Relaxed point defects in Zn3BeS4 (R3m)

Each is one defect in a periodic cell, named by the atoms that it adds and removes. Nearby atoms may have rearranged, and its site needn't be the most stable one. Unless it was free, the lattice is the bulk crystal's, which may come from another functional.

P in place of one S atom (Be7PS27Zn21, charge +1), relaxed in r2SCAN:
56
Lattice="-9.3052 3.2234 0 -1.8611 9.6703 0 0 -4.2979 -12.1986" pbc="T T T"
Zn -5.573 5.344 -12.143
S -1.825 3.263 -11.497
S -7.452 0.037 -11.385
S -3.734 0.021 -11.384
S -9.267 3.26 -11.365
S -7.417 6.468 -11.39
S -1.835 -3.204 -11.34
S -5.54 3.191 -11.344
Be -1.868 -2.521 -9.454
Be -1.605 3.236 -9.468
Be -8.717 3.036 -9.437
Be -7.469 -0.067 -9.319
Be -3.917 0.112 -9.297
Be -5.55 3.003 -9.272
Be -7.39 6.491 -9.334
S -7.286 4.306 -8.657
S -9.251 7.529 -8.681
S -5.583 7.642 -8.662
S -5.758 0.978 -8.624
S -9.288 1.178 -8.643
P -2.453 1.545 -8.513
S -3.562 3.464 -8.47
Zn -0.028 -2.122 -6.263
Zn -5.61 1.043 -6.263
Zn -1.965 1.141 -6.291
Zn -7.454 4.286 -6.307
Zn -9.318 7.495 -6.334
Zn -5.558 7.532 -6.31
Zn -3.725 4.152 -6.182
S -1.871 -1.028 -5.491
S -7.461 2.151 -5.473
S -9.323 5.354 -5.511
S -5.563 5.36 -5.534
S -1.879 5.363 -5.531
S -7.448 8.552 -5.493
S -3.806 2.075 -5.267
Zn -7.454 2.161 -3.154
Zn -9.312 5.392 -3.197
Zn -5.578 5.371 -3.197
Zn -1.856 5.371 -3.195
Zn -7.42 8.601 -3.177
Zn -3.73 8.605 -3.171
Zn -3.746 2.125 -2.989
S -9.318 3.253 -2.358
S -7.438 6.447 -2.36
S -3.714 6.448 -2.372
S -9.291 9.666 -2.367
S -5.618 3.248 -2.301
S -1.847 3.238 -2.302
S -5.572 9.631 -2.245
Zn -9.27 3.271 -0.07
Zn -3.701 6.442 -0.068
Zn -7.396 6.465 -0.071
Zn -9.261 9.698 -0.072
Zn -5.59 3.257 -0.014
Zn -1.86 3.261 -0.009

P in place of one S atom (Be7PS27Zn21, charge +3), loosely relaxed in r2SCAN:
56
Lattice="-9.3052 3.2234 0 -1.8611 9.6703 0 0 -4.2979 -12.1986" pbc="T T T"
Zn -5.778 5.463 -12.043
S -7.365 0.041 -11.359
S -9.272 3.175 -11.375
S -1.941 3.209 -11.37
S -5.622 3.264 -11.355
S -7.745 6.391 -11.373
S -3.476 -0.724 -11.201
P -4.762 7.011 -10.394
Be -7.343 -0.021 -9.251
Be -9.314 3.224 -9.265
Be -5.612 3.257 -9.274
Be -7.763 6.36 -9.291
Be -3.734 0.063 -9.163
Be -1.902 3.215 -9.24
Be -3.165 6.352 -9.135
S -1.876 1.05 -8.668
S -5.524 1.103 -8.694
S -7.493 4.278 -8.689
S -3.685 4.346 -8.678
S -5.951 7.478 -8.658
S -9.098 1.112 -8.604
S -9.412 7.519 -8.647
Zn -7.443 4.267 -6.366
Zn -9.238 1.093 -6.251
Zn -5.539 1.061 -6.34
Zn -1.844 1.084 -6.325
Zn -3.686 4.265 -6.311
Zn -9.279 7.5 -6.314
Zn -5.529 7.442 -6.155
S -1.836 5.375 -5.555
S -1.827 -1.068 -5.51
S -3.7 2.127 -5.494
S -7.374 2.15 -5.488
S -9.27 5.35 -5.537
S -5.563 5.29 -5.502
S -7.397 8.581 -5.506
Zn -9.215 5.386 -3.251
Zn -1.813 5.405 -3.289
Zn -3.757 2.098 -3.19
Zn -7.394 2.159 -3.195
Zn -5.593 5.342 -3.195
Zn -7.362 8.637 -3.156
Zn -3.734 8.617 -3.191
S -1.836 3.216 -2.528
S -9.287 3.241 -2.367
S -3.701 6.427 -2.406
S -7.407 6.47 -2.359
S -9.291 9.663 -2.386
S -5.55 3.227 -2.298
S -5.521 9.701 -2.173
Zn -1.682 3.651 -0.405
Zn -3.805 6.955 -0.263
Zn -8.831 2.997 -0.197
Zn -7.417 6.45 -0.087
Zn -9.452 9.573 -0.123
Zn -5.606 3.111 -0.024

P in place of one S atom (Be7PS27Zn21, atomic moments summing to 0.6 μB), relaxed in r2SCAN:
56
Lattice="-9.3052 3.2234 0 -1.8611 9.6703 0 0 -4.2979 -12.1986" pbc="T T T"
S -7.432 0.009 -11.373
S -3.681 -0.049 -11.378
S -5.583 3.185 -11.362
S -9.293 3.267 -11.371
S -1.908 3.288 -11.377
S -7.449 6.433 -11.376
P -1.903 -3.241 -11.318
Be -7.448 0.006 -9.272
Be -3.713 -0.008 -9.274
Be -9.302 3.227 -9.271
Be -5.584 3.217 -9.269
Be -1.877 3.241 -9.272
Be -7.449 6.448 -9.279
Be -3.727 6.457 -9.219
S -5.572 1.068 -8.659
S -1.858 1.088 -8.66
S -7.439 4.307 -8.653
S -9.309 7.528 -8.657
S -9.283 1.098 -8.63
S -3.725 4.29 -8.63
S -5.599 7.534 -8.634
Zn -9.302 1.088 -6.313
Zn -5.576 1.073 -6.328
Zn -1.866 1.069 -6.328
Zn -7.437 4.3 -6.326
Zn -3.729 4.29 -6.311
Zn -9.311 7.526 -6.334
Zn -5.602 7.528 -6.313
S -1.868 -1.076 -5.481
S -3.721 2.143 -5.471
S -7.431 2.155 -5.485
S -9.304 5.372 -5.509
S -5.581 5.377 -5.471
S -1.863 5.379 -5.493
S -7.458 8.601 -5.478
Zn -7.432 2.142 -3.177
Zn -3.722 2.136 -3.151
Zn -9.311 5.367 -3.198
Zn -5.586 5.37 -3.154
Zn -1.863 5.378 -3.184
Zn -7.466 8.582 -3.167
Zn -3.739 8.597 -3.163
S -9.3 3.223 -2.364
S -5.586 3.22 -2.319
S -1.852 3.226 -2.347
S -7.458 6.432 -2.326
S -3.718 6.444 -2.323
S -9.319 9.671 -2.319
S -5.607 9.654 -2.335
Zn -9.309 3.306 -0.068
Zn -5.571 3.21 -0.006
Zn -1.778 3.187 -0.04
Zn -3.722 6.423 -0.008
Zn -7.449 6.453 -0.01
Zn -9.341 9.718 -0.007
Zn -5.548 9.651 0.001

P in place of one S atom (Be7PS27Zn21, charge +2, atomic moments summing to 0.6 μB), loosely relaxed in r2SCAN:
56
Lattice="-9.3052 3.2234 0 -1.8611 9.6703 0 0 -4.2979 -12.1986" pbc="T T T"
S -7.513 -0.061 -11.355
S -5.68 3.062 -11.443
S -1.811 3.076 -11.436
S -9.305 3.179 -11.353
S -7.366 6.432 -11.362
S -3.766 -0.058 -11.343
P -3.735 5.772 -10.816
Be -5.709 3.175 -9.387
Be -1.749 3.192 -9.368
Be -7.437 0.016 -9.262
Be -7.432 6.473 -9.27
Be -3.732 0.074 -9.243
Be -9.299 3.297 -9.242
S -3.741 4.467 -9.093
Be -3.679 6.887 -9.061
S -5.593 1.117 -8.655
S -1.864 1.134 -8.652
S -7.434 4.34 -8.682
S -9.295 7.54 -8.672
S -9.24 1.212 -8.567
S -5.596 7.65 -8.593
Zn -7.454 4.29 -6.354
Zn -5.627 1.1 -6.325
Zn -1.841 1.1 -6.321
Zn -9.276 7.505 -6.344
Zn -5.576 7.592 -6.272
Zn -9.3 1.149 -6.246
Zn -3.725 4.328 -5.855
S -3.733 2.128 -5.477
S -9.292 5.377 -5.499
S -5.622 5.417 -5.498
S -1.809 5.409 -5.508
S -7.454 8.628 -5.49
S -1.86 -1.029 -5.444
S -7.434 2.194 -5.439
Zn -9.296 5.349 -3.197
Zn -5.6 5.377 -3.164
Zn -1.839 5.38 -3.184
Zn -7.441 8.594 -3.188
Zn -7.445 2.147 -3.132
Zn -3.764 2.108 -3.137
Zn -3.716 8.568 -3.138
S -1.87 3.196 -2.361
S -7.467 6.439 -2.365
S -9.322 3.225 -2.289
S -5.594 3.234 -2.317
S -3.714 6.412 -2.336
S -5.572 9.643 -2.296
S -9.29 9.657 -2.326
Zn -1.887 3.604 -0.161
Zn -7.534 6.333 -0.088
Zn -5.625 3.192 -0.027
Zn -3.762 6.381 -0.033
Zn -5.59 9.513 -0.014
Zn -9.187 9.618 -0.039
Zn -11.129 12.734 -0.024

Li in place of one Zn atom (Be7LiS28Zn20, charge +1), relaxed in r2SCAN:
56
Lattice="-9.3052 3.2234 0 -1.8611 9.6703 0 0 -4.2979 -12.1986" pbc="T T T"
Zn -7.463 2.153 -12.173
Zn -9.319 5.336 -12.193
Zn -5.62 5.371 -12.19
Zn -3.749 2.102 -12.098
S -1.855 -3.26 -11.4
S -7.393 -0.014 -11.384
S -7.485 6.419 -11.385
S -3.692 -0.047 -11.302
S -9.335 3.204 -11.307
S -5.592 3.222 -11.347
S -1.863 3.219 -11.316
Be -1.856 3.82 -9.382
Be -7.348 -0.046 -9.298
Be -5.6 3.161 -9.272
Be -7.504 6.288 -9.314
Be -3.758 6.374 -9.32
Be -3.819 -0.275 -9.238
Be -9.22 2.944 -9.239
S -9.202 0.878 -8.742
S -5.711 7.314 -8.732
S -5.543 1.024 -8.64
S -7.462 4.188 -8.623
S -3.731 4.321 -8.618
S -9.283 7.528 -8.627
S -1.866 0.259 -8.286
S -1.87 -0.762 -6.424
Zn -9.243 1.106 -6.448
Zn -5.673 7.549 -6.437
Zn -5.588 1.168 -6.305
Li -1.855 1.539 -6.271
Zn -7.427 4.377 -6.282
Zn -3.717 4.373 -6.256
Zn -9.292 7.618 -6.254
S -7.484 2.208 -5.48
S -3.791 2.264 -5.451
S -5.55 5.496 -5.454
S -1.872 5.493 -5.454
S -7.408 8.692 -5.473
S -9.225 5.497 -5.448
Zn -7.415 2.14 -3.176
Zn -3.725 2.231 -3.188
Zn -9.302 5.454 -3.183
Zn -7.456 8.596 -3.169
Zn -5.622 5.406 -3.143
Zn -1.846 5.401 -3.146
Zn -3.728 8.618 -2.581
S -9.258 3.273 -2.341
S -5.588 3.257 -2.316
S -1.862 3.254 -2.313
S -7.447 6.487 -2.278
S -9.305 9.684 -2.305
S -5.622 9.733 -2.324
S -3.725 6.419 -2.245
Zn -9.255 3.239 -0.019
Zn -5.552 3.205 -0.018
Zn -1.852 3.197 -0.01

Li in place of one Zn atom (Be7LiS28Zn20, charge +3), relaxed in r2SCAN:
56
Lattice="-9.3052 3.2234 0 -1.8611 9.6703 0 0 -4.2979 -12.1986" pbc="T T T"
Zn -1.816 -1.142 -12.163
Zn -9.224 5.343 -12.169
Zn -3.678 2.136 -11.664
S -3.705 -0.065 -11.378
S -7.432 -0.008 -11.357
S -9.288 3.192 -11.355
S -1.784 3.246 -11.357
S -7.398 6.457 -11.354
S -1.836 -3.273 -11.302
S -5.592 3.231 -11.348
Be -3.727 -0.027 -9.262
Be -9.305 3.225 -9.262
Be -7.401 6.443 -9.273
Be -7.435 0.035 -9.245
Be -5.607 3.236 -9.229
Be -1.844 3.239 -9.241
Be -3.713 6.432 -9.213
S -1.875 1.104 -8.698
S -7.473 4.294 -8.671
S -9.304 7.543 -8.65
S -9.308 1.058 -8.611
S -5.581 1.083 -8.649
S -3.705 4.301 -8.598
S -5.583 7.523 -8.648
Zn -1.976 1.239 -6.413
Zn -7.614 4.238 -6.372
Zn -8.99 7.352 -6.435
Zn -0.121 -2.034 -6.316
Zn -5.637 1.13 -6.341
Zn -3.888 4.361 -6.3
Zn -5.645 7.586 -6.342
S -1.98 -0.891 -5.591
S -5.809 5.396 -5.597
S -7.522 2.134 -5.441
S -3.818 2.22 -5.44
S -9.414 5.397 -5.435
S -7.502 8.665 -5.419
S -2.395 5.681 -5.021
Zn -5.573 5.35 -3.337
S -3.404 6.281 -3.253
Zn -3.656 8.647 -3.324
Zn -7.353 2.14 -3.144
Zn -3.69 2.076 -3.139
Zn -9.225 5.337 -3.124
Zn -7.414 8.599 -3.108
Li -1.442 5.08 -2.94
S -9.27 3.16 -2.312
S -5.52 3.271 -2.338
S -7.353 6.415 -2.318
S -5.506 9.567 -2.311
S -1.822 2.988 -2.224
S -9.193 9.721 -2.229
Zn -9.293 3.24 -0.008
Zn -5.597 3.219 -0.032
Zn -7.429 6.421 -0.003
Zn -5.536 9.677 -0.007

Li in place of one Zn atom (Be7LiS28Zn20, charge +2, atomic moments summing to 0.8 μB), relaxed in r2SCAN:
56
Lattice="-9.3052 3.2234 0 -1.8611 9.6703 0 0 -4.2979 -12.1986" pbc="T T T"
Zn -1.818 -1.136 -12.159
Zn -9.233 5.343 -12.172
Zn -3.682 2.135 -11.653
S -3.708 -0.063 -11.369
S -7.436 -0.01 -11.354
S -9.285 3.195 -11.357
S -1.786 3.247 -11.353
S -7.399 6.454 -11.359
S -1.838 -3.265 -11.301
S -5.592 3.235 -11.343
Be -3.733 -0.029 -9.259
Be -9.308 3.224 -9.269
Be -7.408 6.443 -9.282
Be -7.44 0.031 -9.249
Be -5.616 3.236 -9.228
Be -1.849 3.237 -9.243
Be -3.716 6.433 -9.217
S -1.876 1.106 -8.693
S -7.476 4.298 -8.665
S -9.306 1.062 -8.613
S -5.585 1.085 -8.646
S -3.711 4.305 -8.599
S -9.306 7.543 -8.647
S -5.589 7.525 -8.647
Zn -1.987 1.239 -6.403
Zn -7.623 4.251 -6.36
Zn -8.991 7.357 -6.429
Zn -0.121 -2.036 -6.313
Zn -5.647 1.136 -6.333
Zn -3.906 4.355 -6.296
Zn -5.649 7.589 -6.336
S -1.971 -0.894 -5.599
S -5.809 5.407 -5.599
S -7.525 2.145 -5.452
S -3.818 2.224 -5.444
S -9.423 5.409 -5.432
S -7.502 8.672 -5.424
S -2.387 5.671 -5.032
Zn -5.565 5.333 -3.335
S -3.392 6.269 -3.259
Zn -3.644 8.632 -3.331
Zn -7.352 2.137 -3.145
Zn -3.679 2.071 -3.137
Zn -9.225 5.332 -3.11
Zn -7.407 8.596 -3.1
Li -1.409 5.071 -2.987
S -9.264 3.159 -2.314
S -5.511 3.26 -2.333
S -7.341 6.413 -2.318
S -5.486 9.561 -2.315
S -1.818 3.009 -2.223
S -9.184 9.718 -2.234
Zn -9.303 3.239 -0.006
Zn -5.602 3.215 -0.026
Zn -7.431 6.415 0
Zn -5.538 9.681 -0.008

Li in place of one Zn atom (Be16LiS64Zn47, charge -1), relaxed in r2SCAN:
128
Lattice="-14.8884 0 0 -7.4442 -12.8937 0 -7.4442 4.2979 12.1986" pbc="T T T"
Zn -16.753 -9.678 0.002
Zn -13.024 -9.677 0.003
Zn -14.889 -6.448 0.002
S -20.471 -11.823 0.831
S -16.749 -11.827 0.835
S -13.028 -11.827 0.835
S -9.306 -11.822 0.831
S -18.614 -8.599 0.834
S -14.889 -8.6 0.836
S -11.164 -8.598 0.835
S -7.445 -8.596 0.839
S -16.753 -5.376 0.834
S -13.025 -5.375 0.834
S -9.299 -5.372 0.837
S -5.591 -5.372 0.837
S -14.889 -2.155 0.831
S -11.165 -2.154 0.84
S -7.444 -2.162 0.837
S -3.724 -2.154 0.84
Be -20.479 -11.821 2.923
Be -16.754 -11.815 2.925
Be -13.022 -11.814 2.925
Be -9.297 -11.821 2.923
Be -18.611 -8.599 2.925
Be -14.888 -8.593 2.927
Be -11.165 -8.598 2.925
Be -7.444 -8.6 2.922
Be -16.745 -5.367 2.925
Be -13.032 -5.367 2.925
Be -9.307 -5.371 2.92
Be -5.581 -5.371 2.919
Be -14.889 -2.138 2.923
Be -11.172 -2.143 2.923
Be -7.444 -2.145 2.919
Be -3.716 -2.143 2.923
S -22.332 -10.736 3.543
S -20.468 -7.522 3.549
S -9.308 -7.522 3.549
S -18.606 -4.297 3.549
S -11.17 -4.297 3.549
S -7.444 -4.296 3.547
S -16.754 -1.075 3.543
S -13.022 -1.076 3.543
S -9.305 -1.068 3.549
S -5.582 -1.068 3.549
S -18.615 -10.746 3.555
S -14.887 -10.742 3.554
S -11.16 -10.745 3.556
S -16.749 -7.519 3.554
S -13.027 -7.519 3.554
S -14.889 -4.29 3.555
Zn -22.331 -10.781 5.878
Zn -18.626 -10.757 5.891
Zn -11.148 -10.755 5.892
Zn -14.887 -10.747 5.886
Zn -20.475 -7.533 5.881
Zn -16.75 -7.522 5.886
Zn -13.026 -7.522 5.886
Zn -9.301 -7.532 5.881
Zn -18.605 -4.293 5.881
Zn -14.889 -4.279 5.891
Zn -11.171 -4.293 5.881
Zn -7.444 -4.3 5.874
Zn -16.72 -1.059 5.879
Zn -13.057 -1.06 5.878
Zn -9.314 -1.075 5.881
Zn -5.574 -1.074 5.881
S -24.183 -9.672 6.732
S -20.48 -9.673 6.731
S -16.754 -9.673 6.725
S -13.022 -9.673 6.726
S -22.332 -6.444 6.726
S -18.614 -6.445 6.723
S -14.888 -6.44 6.726
S -11.161 -6.445 6.723
S -20.474 -3.224 6.726
S -16.754 -3.214 6.731
S -13.023 -3.215 6.73
S -9.302 -3.225 6.726
S -18.604 -0.007 6.731
S -14.888 -0.002 6.69
S -11.172 -0.008 6.731
S -7.444 -0.004 6.723
Zn -16.753 -9.676 9.047
Zn -13.021 -9.675 9.047
Zn -22.332 -6.461 9.045
Zn -18.609 -6.449 9.043
Zn -14.889 -6.443 9.048
Zn -11.167 -6.449 9.044
Zn -20.463 -3.221 9.045
Zn -9.314 -3.222 9.045
Li -14.888 0.005 9.022
Zn -7.444 -0.002 9.044
Zn -16.711 -3.202 9.06
Zn -13.067 -3.203 9.06
Zn -18.574 0.019 9.06
Zn -11.203 0.016 9.06
Zn -16.748 3.178 9.062
Zn -13.025 3.177 9.06
S -26.051 -8.594 9.879
S -22.331 -8.605 9.88
S -18.612 -8.594 9.879
S -14.888 -8.596 9.88
S -24.191 -5.373 9.884
S -20.473 -5.373 9.884
S -16.752 -5.369 9.879
S -13.024 -5.37 9.879
S -22.333 -2.152 9.883
S -18.605 -2.146 9.879
S -14.889 -2.141 9.892
S -11.172 -2.149 9.879
S -20.472 1.07 9.88
S -16.748 1.072 9.895
S -13.028 1.071 9.894
S -9.305 1.069 9.879
Zn -16.742 -5.374 12.193
Zn -13.036 -5.375 12.193
Zn -14.889 -2.156 12.163
Zn -18.598 -2.146 12.192
Zn -11.181 -2.147 12.192
Zn -20.466 1.074 12.194
Zn -16.753 1.071 12.166
Zn -13.024 1.071 12.165
Zn -9.312 1.073 12.193
Zn -22.333 4.293 12.197
Zn -18.612 4.285 12.193
Zn -14.888 4.277 12.193
Zn -11.164 4.286 12.193

N in place of one S atom (Be7NS27Zn21, charge -1), relaxed in r2SCAN:
56
Lattice="-9.3052 3.2234 0 -1.8611 9.6703 0 0 -4.2979 -12.1986" pbc="T T T"
Zn -5.625 -1.072 -12.187
Zn -3.704 2.131 -12.179
Zn -7.428 2.19 -12.181
Zn -9.309 5.381 -12.194
Zn -0.286 -4.11 -12.016
Zn -1.862 -1.401 -12.018
Zn -5.294 5.541 -12.022
S -7.489 0.02 -11.378
S -3.707 -0.038 -11.387
S -9.343 3.21 -11.386
S -5.554 3.268 -11.374
S -1.863 3.28 -11.381
S -7.4 6.431 -11.385
N -1.864 -3.215 -11.281
Be -3.722 6.458 -9.668
Be -7.455 0.031 -9.291
Be -3.739 -0.016 -9.302
Be -9.285 3.217 -9.3
Be -5.556 3.222 -9.291
Be -1.886 3.216 -9.298
Be -7.446 6.481 -9.3
S -9.299 1.087 -8.694
S -5.581 1.085 -8.659
S -1.857 1.075 -8.661
S -7.445 4.315 -8.66
S -3.715 4.29 -8.695
S -5.589 7.535 -8.699
S -9.305 7.536 -8.649
Zn -0.017 -2.15 -6.368
Zn -3.715 4.294 -6.374
Zn -5.577 7.523 -6.376
Zn -5.591 1.085 -6.324
Zn -1.864 1.077 -6.333
Zn -7.448 4.296 -6.33
Zn -9.299 7.531 -6.319
S -1.865 -1.07 -5.474
S -7.464 2.15 -5.466
S -3.725 2.154 -5.466
S -9.304 5.374 -5.464
S -5.572 5.374 -5.5
S -1.865 5.375 -5.473
S -7.424 8.605 -5.466
Zn -5.579 5.376 -3.171
Zn -3.709 2.149 -3.13
Zn -7.498 2.168 -3.124
Zn -1.859 5.331 -3.128
Zn -9.322 5.367 -3.128
Zn -7.407 8.621 -3.122
Zn -3.727 8.626 -3.133
S -5.602 3.228 -2.326
S -3.714 6.449 -2.321
S -7.436 6.455 -2.319
S -9.305 9.67 -2.324
S -9.333 3.246 -2.225
S -1.86 3.199 -2.226
S -5.559 9.695 -2.233

N in place of one S atom (Be7NS27Zn21, charge +1), loosely relaxed in r2SCAN:
56
Lattice="-9.3052 3.2234 0 -1.8611 9.6703 0 0 -4.2979 -12.1986" pbc="T T T"
Zn -5.489 -1.004 -12.142
Zn -5.551 5.339 -12.147
S -7.418 -0.002 -11.38
S -5.536 3.176 -11.363
S -1.816 3.192 -11.411
S -9.232 3.251 -11.356
S -7.372 6.484 -11.374
S -1.813 -3.214 -11.335
S -3.629 0.101 -11.293
Be -1.855 -2.542 -9.433
Be -8.649 2.958 -9.45
Be -1.753 2.976 -9.353
Be -7.438 -0.15 -9.319
Be -5.597 2.989 -9.276
Be -7.362 6.519 -9.315
Be -3.714 0.585 -9.207
S -7.275 4.283 -8.658
S -9.282 7.418 -8.678
S -5.738 0.972 -8.608
S -9.242 1.123 -8.648
S -5.529 7.668 -8.642
N -2.683 1.804 -8.521
S -3.622 3.367 -8.436
Zn -2.076 1.25 -6.591
Zn -0.051 -2.112 -6.267
Zn -7.478 4.274 -6.307
Zn -9.321 7.497 -6.342
Zn -5.556 7.533 -6.323
Zn -5.642 1.038 -6.25
Zn -3.753 4.167 -6.175
S -1.888 -0.922 -5.61
S -9.403 5.324 -5.606
S -5.592 5.364 -5.53
S -1.894 5.369 -5.538
S -7.46 8.541 -5.486
S -7.48 2.148 -5.438
S -3.81 2.071 -5.307
Zn -9.345 5.354 -3.256
Zn -3.732 8.658 -3.264
Zn -5.577 5.368 -3.193
Zn -1.854 5.381 -3.198
Zn -7.428 8.581 -3.17
Zn -7.436 2.167 -3.111
Zn -3.732 2.112 -3.009
S -7.467 6.414 -2.382
S -3.715 6.491 -2.422
S -9.324 3.237 -2.331
S -1.844 3.24 -2.311
S -5.577 3.255 -2.258
S -5.571 9.621 -2.258
S -9.287 9.663 -2.339
Zn -7.388 6.427 -0.085
Zn -3.678 6.462 -0.12
Zn -9.256 3.213 -0.016
Zn -1.827 3.253 -0.006
Zn -9.223 9.714 -0.04

N in place of one S atom (Be7NS27Zn21, charge +3), loosely relaxed in r2SCAN:
56
Lattice="-9.3052 3.2234 0 -1.8611 9.6703 0 0 -4.2979 -12.1986" pbc="T T T"
Zn -1.809 -1.142 -12.139
Zn -9.22 5.321 -12.141
Zn -3.702 2.142 -11.61
S -3.707 -0.063 -11.381
S -7.434 -0.028 -11.363
S -9.266 3.174 -11.36
S -1.786 3.227 -11.363
S -7.382 6.442 -11.392
S -1.842 -3.267 -11.323
S -5.604 3.238 -11.325
Be -7.419 0.026 -9.264
Be -3.719 -0.034 -9.268
Be -9.287 3.228 -9.273
Be -7.409 6.445 -9.304
Be -5.617 3.24 -9.219
Be -1.834 3.226 -9.247
Be -3.716 6.428 -9.232
S -5.576 1.081 -8.66
S -1.856 1.089 -8.693
S -7.471 4.307 -8.658
S -9.294 7.537 -8.675
S -5.586 7.524 -8.67
S -9.3 1.051 -8.617
S -3.7 4.303 -8.606
Zn -8.977 7.341 -6.462
Zn -5.643 1.136 -6.355
Zn -1.964 1.193 -6.403
Zn -5.686 7.581 -6.373
Zn -9.354 1.277 -6.35
Zn -7.62 4.293 -6.349
Zn -3.924 4.31 -6.32
S -1.975 -0.957 -5.58
S -5.788 5.416 -5.575
S -7.49 2.18 -5.451
S -3.793 2.198 -5.447
S -9.434 5.418 -5.424
S -7.517 8.68 -5.436
S -2.649 5.843 -4.984
N -3.424 6.241 -3.538
Zn -5.291 5.363 -3.314
Zn -3.572 8.345 -3.283
Zn -3.634 2.013 -3.125
Zn -7.359 2.197 -3.132
Zn -9.181 5.337 -3.096
Zn -7.385 8.512 -3.109
Zn -1.789 5.359 -2.701
S -9.305 3.134 -2.322
S -5.454 3.241 -2.349
S -1.806 3.166 -2.253
S -7.243 6.347 -2.322
S -5.433 9.485 -2.347
S -9.222 9.691 -2.258
Zn -9.303 3.226 -0.012
Zn -5.594 3.215 -0.045
Zn -7.401 6.395 -0.015
Zn -5.525 9.656 -0.041

N in place of one S atom (Be7NS27Zn21, atomic moments summing to 0.7 μB), loosely relaxed in r2SCAN:
56
Lattice="-9.3052 3.2234 0 -1.8611 9.6703 0 0 -4.2979 -12.1986" pbc="T T T"
Zn -1.848 -1.079 -12.15
Zn -9.268 5.39 -12.168
Zn -5.504 -1.058 -12.129
S -1.834 -3.239 -11.375
S -7.412 -0.02 -11.372
S -5.559 3.204 -11.381
S -7.389 6.437 -11.364
S -3.652 0.077 -11.291
S -9.259 3.206 -11.332
S -1.841 3.193 -11.333
Be -8.748 2.855 -9.407
Be -7.398 -0.115 -9.28
Be -3.61 0.674 -9.261
Be -5.564 3.241 -9.264
Be -7.385 6.443 -9.27
Be -3.801 6.383 -9.284
Be -2.011 3.032 -9.204
S -9.272 7.459 -8.661
S -9.231 0.981 -8.648
S -5.603 1.14 -8.633
N -2.41 1.546 -8.568
S -7.407 4.238 -8.633
S -3.755 4.297 -8.637
S -5.559 7.386 -8.648
Zn -1.976 1.184 -6.672
Zn -5.582 7.504 -6.369
Zn -9.315 1.097 -6.305
Zn -5.588 1.097 -6.293
Zn -7.465 4.283 -6.275
Zn -3.77 4.323 -6.307
Zn -9.296 7.524 -6.348
S -1.878 -0.965 -5.628
S -9.381 5.347 -5.572
S -3.729 2.175 -5.468
S -1.868 5.382 -5.497
S -7.437 8.599 -5.497
S -7.45 2.142 -5.431
S -5.614 5.38 -5.444
Zn -3.717 8.645 -3.287
Zn -9.342 5.36 -3.231
Zn -1.855 5.375 -3.178
Zn -7.442 8.597 -3.184
Zn -7.43 2.148 -3.108
Zn -3.706 2.157 -3.143
Zn -5.581 5.361 -3.137
S -7.468 6.433 -2.36
S -3.713 6.495 -2.385
S -9.312 3.227 -2.33
S -5.559 3.226 -2.263
S -1.849 3.236 -2.286
S -9.297 9.655 -2.291
S -5.568 9.664 -2.343
Zn -7.402 6.415 -0.058
Zn -3.678 6.472 -0.077
Zn -5.55 9.646 -0.025
Zn -11.147 12.858 0

N in place of one S atom (Be7NS27Zn21, charge +2, atomic moments summing to 0.7 μB), loosely relaxed in r2SCAN:
56
Lattice="-9.3052 3.2234 0 -1.8611 9.6703 0 0 -4.2979 -12.1986" pbc="T T T"
Zn -1.809 -1.124 -12.136
Zn -9.224 5.329 -12.139
Zn -3.708 2.143 -11.605
S -3.707 -0.058 -11.373
S -7.429 -0.026 -11.367
S -9.256 3.183 -11.366
S -1.789 3.231 -11.364
S -7.378 6.443 -11.398
S -1.835 -3.256 -11.332
S -5.605 3.242 -11.326
Be -7.425 0.022 -9.272
Be -3.725 -0.034 -9.266
Be -9.293 3.215 -9.28
Be -1.835 3.22 -9.253
Be -7.405 6.434 -9.315
Be -5.621 3.238 -9.221
Be -3.715 6.428 -9.245
S -5.577 1.083 -8.652
S -1.86 1.087 -8.682
S -7.476 4.303 -8.654
S -9.291 7.531 -8.676
S -5.587 7.521 -8.67
S -9.296 1.049 -8.618
S -3.697 4.301 -8.607
Zn -8.971 7.336 -6.466
Zn -1.975 1.2 -6.386
Zn -5.674 7.578 -6.368
Zn -0.066 -1.97 -6.333
Zn -5.646 1.127 -6.342
Zn -7.624 4.285 -6.341
Zn -3.935 4.299 -6.316
S -1.973 -0.945 -5.591
S -5.789 5.412 -5.578
S -7.496 2.17 -5.447
S -3.803 2.198 -5.445
S -9.433 5.423 -5.418
S -7.52 8.667 -5.428
S -2.622 5.804 -4.97
N -3.431 6.267 -3.545
Zn -5.29 5.368 -3.317
Zn -3.575 8.351 -3.313
Zn -3.639 2.016 -3.128
Zn -7.359 2.204 -3.128
Zn -9.179 5.34 -3.087
Zn -7.386 8.52 -3.095
Zn -1.789 5.357 -2.714
S -9.301 3.139 -2.329
S -5.445 3.246 -2.35
S -1.799 3.167 -2.255
S -7.232 6.358 -2.328
S -5.422 9.492 -2.347
S -9.218 9.699 -2.26
Zn -9.301 3.232 -0.014
Zn -5.593 3.213 -0.039
Zn -7.404 6.392 -0.014
Zn -5.523 9.661 -0.037
